Relaxed structures from a DFT study of interstitial H in MgO (Fm-3m)

They can include metastable forms, forms that only their symmetry keeps from distorting, and reference structures, such as a clean host or a free molecule. Many lattices were held, and may come from another functional. Learned potentials proposed many of the starting structures, and made any amorphous part.

A supercell with the defect (1 H, 39 Mg and 39 O atoms, charge -1), relaxed in r2SCAN:
79
Lattice="-6.3057 4.2038 -6.3057 4.2038 6.3057 -6.3057 6.3057 -4.2038 -6.3057" pbc="T T T"
Mg 2.102 4.204 -14.713
O 4.173 4.194 -14.677
Mg 6.287 4.182 -14.693
O 2.112 6.275 -14.749
O -0.038 2.14 -12.613
Mg 2.084 2.122 -12.63
O 4.202 2.098 -12.604
Mg 6.301 2.085 -12.601
O 8.407 2.104 -12.616
Mg -0.002 4.215 -12.605
O 2.102 4.204 -12.598
Mg 4.206 4.193 -12.605
O 6.313 4.196 -12.607
O 0.002 6.31 -12.605
Mg 2.12 6.286 -12.63
O 4.242 6.268 -12.613
Mg 0.031 8.441 -12.579
O 0.004 -0.002 -10.516
Mg 2.135 -0.031 -10.542
Mg 6.325 0.018 -10.49
O 8.408 0 -10.522
O -2.094 2.109 -10.513
Mg 0.017 2.097 -10.52
O 2.112 2.105 -10.518
Mg 4.224 2.123 -10.49
O 6.343 2.14 -10.508
Mg 8.418 2.104 -10.516
Mg -2.108 4.2 -10.504
O -0.002 4.203 -10.505
Mg 2.102 4.204 -10.504
O 4.206 4.204 -10.505
Mg 6.312 4.208 -10.504
O -2.139 6.267 -10.508
Mg -0.02 6.285 -10.49
O 2.092 6.303 -10.518
Mg 4.187 6.311 -10.52
Mg -2.121 8.389 -10.49
O 4.358 0.155 -10.356
O -0.153 8.253 -10.356
O 4.195 -2.098 -8.41
Mg 6.294 -2.093 -8.416
Mg 0.013 -0.009 -8.417
O 2.111 -0.004 -8.41
Mg 4.223 0.021 -8.388
O 6.337 0.01 -8.372
Mg -2.08 2.083 -8.428
O 0.042 2.097 -8.446
Mg 2.116 2.096 -8.422
O 4.209 2.143 -8.37
Mg 6.315 2.114 -8.399
Mg -4.225 4.222 -8.427
O -2.106 4.195 -8.405
Mg -0.005 4.189 -8.393
O 2.102 4.204 -8.407
Mg 4.21 4.218 -8.393
O 6.31 4.212 -8.405
O -4.213 6.336 -8.443
Mg -2.111 6.293 -8.399
O -0.005 6.264 -8.37
Mg 2.088 6.312 -8.422
O 4.163 6.311 -8.446
O -1.947 1.948 -6.46
O -4.359 4.358 -6.459
Mg 6.285 -4.184 -6.325
Mg 4.2 -2.096 -6.311
Mg 2.106 -0.006 -6.311
O 4.197 0.008 -6.301
Mg 0.021 2.082 -6.325
O 2.103 2.099 -6.31
Mg 4.209 2.119 -6.295
Mg -2.132 4.171 -6.273
O 0.003 4.193 -6.297
Mg 2.102 4.204 -6.311
O 4.201 4.214 -6.297
H -3.152 3.153 -5.255
O 2.094 -0.007 -4.208
Mg -2.135 2.133 -4.236
O -0.004 2.104 -4.211
Mg 2.091 2.099 -4.211

A supercell with the defect (1 H, 39 Mg and 39 O atoms, charge -1), relaxed in HSE06:
79
Lattice="-6.3057 4.2038 -6.3057 4.2038 6.3057 -6.3057 6.3057 -4.2038 -6.3057" pbc="T T T"
Mg 2.102 4.204 -14.713
O 4.173 4.194 -14.677
Mg 6.287 4.182 -14.694
O 2.112 6.275 -14.749
O -0.039 2.14 -12.612
Mg 2.084 2.121 -12.63
O 4.202 2.097 -12.605
Mg 6.301 2.085 -12.601
O 8.408 2.104 -12.616
Mg -0.002 4.215 -12.605
O 2.102 4.204 -12.598
Mg 4.206 4.193 -12.605
O 6.313 4.196 -12.607
O 0.002 6.31 -12.605
Mg 2.12 6.286 -12.63
O 4.243 6.267 -12.612
Mg 0.03 8.44 -12.58
O 0.005 -0.002 -10.516
Mg 2.134 -0.03 -10.541
Mg 6.325 0.018 -10.49
O 8.408 0 -10.523
O -2.094 2.109 -10.513
Mg 0.017 2.097 -10.52
O 2.112 2.105 -10.518
Mg 4.224 2.122 -10.49
O 6.344 2.141 -10.508
Mg 8.419 2.104 -10.516
Mg -2.108 4.2 -10.504
O -0.002 4.204 -10.505
Mg 2.102 4.204 -10.504
O 4.206 4.204 -10.505
Mg 6.312 4.208 -10.504
O -2.14 6.267 -10.508
Mg -0.02 6.285 -10.49
O 2.092 6.303 -10.518
Mg 4.187 6.311 -10.52
Mg -2.121 8.389 -10.49
O 4.357 0.155 -10.356
O -0.153 8.253 -10.356
O 4.196 -2.098 -8.41
Mg 6.294 -2.093 -8.416
Mg 0.012 -0.009 -8.416
O 2.11 -0.004 -8.41
Mg 4.223 0.021 -8.388
O 6.337 0.01 -8.371
Mg -2.08 2.083 -8.427
O 0.042 2.097 -8.446
Mg 2.116 2.096 -8.422
O 4.209 2.143 -8.369
Mg 6.315 2.114 -8.399
Mg -4.225 4.222 -8.427
O -2.106 4.195 -8.405
Mg -0.005 4.19 -8.393
O 2.102 4.204 -8.408
Mg 4.209 4.218 -8.393
O 6.31 4.212 -8.405
O -4.213 6.336 -8.444
Mg -2.111 6.293 -8.399
O -0.005 6.264 -8.369
Mg 2.088 6.312 -8.422
O 4.163 6.311 -8.446
O -1.947 1.948 -6.459
O -4.358 4.357 -6.458
Mg 6.285 -4.184 -6.325
Mg 4.2 -2.096 -6.311
Mg 2.106 -0.006 -6.311
O 4.197 0.008 -6.302
Mg 0.021 2.082 -6.325
O 2.102 2.099 -6.31
Mg 4.209 2.119 -6.295
Mg -2.131 4.172 -6.274
O 0.003 4.194 -6.297
Mg 2.102 4.204 -6.311
O 4.201 4.214 -6.297
H -3.152 3.153 -5.255
O 2.094 -0.007 -4.207
Mg -2.134 2.132 -4.235
O -0.004 2.104 -4.21
Mg 2.091 2.099 -4.21

A supercell with the defect (1 H, 39 Mg and 39 O atoms, charge -1), relaxed in PBEsol:
79
Lattice="-6.3057 4.2038 -6.3057 4.2038 6.3057 -6.3057 6.3057 -4.2038 -6.3057" pbc="T T T"
Mg 2.102 4.204 -14.713
O 4.173 4.195 -14.677
Mg 6.288 4.184 -14.692
O 2.111 6.275 -14.749
O -0.038 2.139 -12.612
Mg 2.085 2.122 -12.63
O 4.202 2.098 -12.605
Mg 6.301 2.085 -12.601
O 8.407 2.104 -12.616
Mg -0.002 4.214 -12.604
O 2.102 4.204 -12.598
Mg 4.206 4.193 -12.604
O 6.313 4.195 -12.607
O 0.002 6.31 -12.605
Mg 2.119 6.285 -12.63
O 4.242 6.268 -12.612
Mg 0.028 8.438 -12.582
O 0.004 -0.001 -10.516
Mg 2.133 -0.028 -10.539
Mg 6.326 0.017 -10.491
O 8.408 0 -10.523
O -2.094 2.109 -10.514
Mg 0.017 2.097 -10.52
O 2.113 2.105 -10.518
Mg 4.223 2.123 -10.491
O 6.343 2.14 -10.509
Mg 8.418 2.104 -10.516
Mg -2.107 4.199 -10.504
O -0.002 4.203 -10.505
Mg 2.102 4.204 -10.504
O 4.206 4.205 -10.505
Mg 6.311 4.208 -10.504
O -2.139 6.268 -10.509
Mg -0.019 6.285 -10.491
O 2.092 6.302 -10.518
Mg 4.187 6.311 -10.52
Mg -2.121 8.391 -10.491
O 4.355 0.152 -10.358
O -0.151 8.255 -10.358
O 4.196 -2.098 -8.409
Mg 6.295 -2.094 -8.415
Mg 0.011 -0.008 -8.415
O 2.11 -0.004 -8.409
Mg 4.222 0.02 -8.387
O 6.336 0.008 -8.372
Mg -2.081 2.084 -8.428
O 0.041 2.097 -8.445
Mg 2.117 2.096 -8.422
O 4.209 2.142 -8.37
Mg 6.314 2.113 -8.4
Mg -4.224 4.222 -8.428
O -2.106 4.196 -8.406
Mg -0.005 4.189 -8.394
O 2.102 4.204 -8.407
Mg 4.209 4.219 -8.394
O 6.31 4.212 -8.406
O -4.212 6.336 -8.443
Mg -2.109 6.295 -8.4
O -0.004 6.265 -8.37
Mg 2.087 6.312 -8.421
O 4.163 6.31 -8.445
O -1.949 1.95 -6.457
O -4.356 4.355 -6.457
Mg 6.285 -4.184 -6.324
Mg 4.2 -2.096 -6.311
Mg 2.106 -0.006 -6.31
O 4.197 0.008 -6.301
Mg 0.021 2.082 -6.325
O 2.103 2.099 -6.31
Mg 4.209 2.118 -6.295
Mg -2.13 4.174 -6.276
O 0.003 4.193 -6.297
Mg 2.102 4.204 -6.311
O 4.201 4.214 -6.297
H -3.153 3.153 -5.255
O 2.094 -0.007 -4.208
Mg -2.132 2.13 -4.233
O -0.004 2.103 -4.21
Mg 2.092 2.099 -4.211

A supercell with the defect (1 H, 39 Mg and 39 O atoms, charge -1), relaxed in RPBE:
79
Lattice="-6.3057 4.2038 -6.3057 4.2038 6.3057 -6.3057 6.3057 -4.2038 -6.3057" pbc="T T T"
Mg 2.102 4.204 -14.713
O 4.174 4.195 -14.678
Mg 6.288 4.184 -14.692
O 2.111 6.276 -14.749
O -0.037 2.139 -12.612
Mg 2.086 2.122 -12.629
O 4.202 2.097 -12.604
Mg 6.3 2.085 -12.6
O 8.406 2.104 -12.616
Mg -0.002 4.215 -12.604
O 2.102 4.204 -12.598
Mg 4.206 4.193 -12.604
O 6.312 4.195 -12.606
O 0.002 6.311 -12.604
Mg 2.118 6.285 -12.629
O 4.241 6.269 -12.612
Mg 0.032 8.441 -12.579
O 0.005 -0.002 -10.516
Mg 2.136 -0.031 -10.542
Mg 6.326 0.016 -10.491
O 8.408 0 -10.523
O -2.093 2.108 -10.514
Mg 0.018 2.096 -10.521
O 2.113 2.104 -10.518
Mg 4.223 2.124 -10.491
O 6.342 2.139 -10.508
Mg 8.419 2.104 -10.517
Mg -2.107 4.199 -10.504
O -0.002 4.202 -10.504
Mg 2.102 4.204 -10.503
O 4.206 4.206 -10.504
Mg 6.311 4.209 -10.504
O -2.138 6.268 -10.508
Mg -0.019 6.284 -10.491
O 2.091 6.304 -10.518
Mg 4.186 6.312 -10.521
Mg -2.122 8.391 -10.491
O 4.353 0.15 -10.36
O -0.148 8.258 -10.36
O 4.195 -2.097 -8.41
Mg 6.294 -2.094 -8.415
Mg 0.012 -0.008 -8.415
O 2.111 -0.005 -8.41
Mg 4.222 0.02 -8.386
O 6.336 0.009 -8.372
Mg -2.082 2.084 -8.429
O 0.041 2.097 -8.445
Mg 2.118 2.095 -8.422
O 4.209 2.142 -8.37
Mg 6.313 2.114 -8.4
Mg -4.223 4.221 -8.429
O -2.106 4.195 -8.405
Mg -0.006 4.188 -8.393
O 2.102 4.204 -8.407
Mg 4.21 4.219 -8.393
O 6.31 4.213 -8.405
O -4.212 6.335 -8.443
Mg -2.109 6.294 -8.4
O -0.005 6.265 -8.37
Mg 2.086 6.312 -8.422
O 4.164 6.311 -8.445
O -1.952 1.952 -6.455
O -4.354 4.353 -6.455
Mg 6.284 -4.185 -6.324
Mg 4.199 -2.097 -6.311
Mg 2.107 -0.005 -6.311
O 4.198 0.008 -6.301
Mg 0.022 2.083 -6.324
O 2.104 2.1 -6.311
Mg 4.21 2.119 -6.294
Mg -2.133 4.17 -6.273
O 0.002 4.193 -6.297
Mg 2.102 4.204 -6.312
O 4.202 4.215 -6.297
H -3.153 3.153 -5.255
O 2.094 -0.007 -4.209
Mg -2.136 2.133 -4.236
O -0.005 2.104 -4.211
Mg 2.091 2.099 -4.211
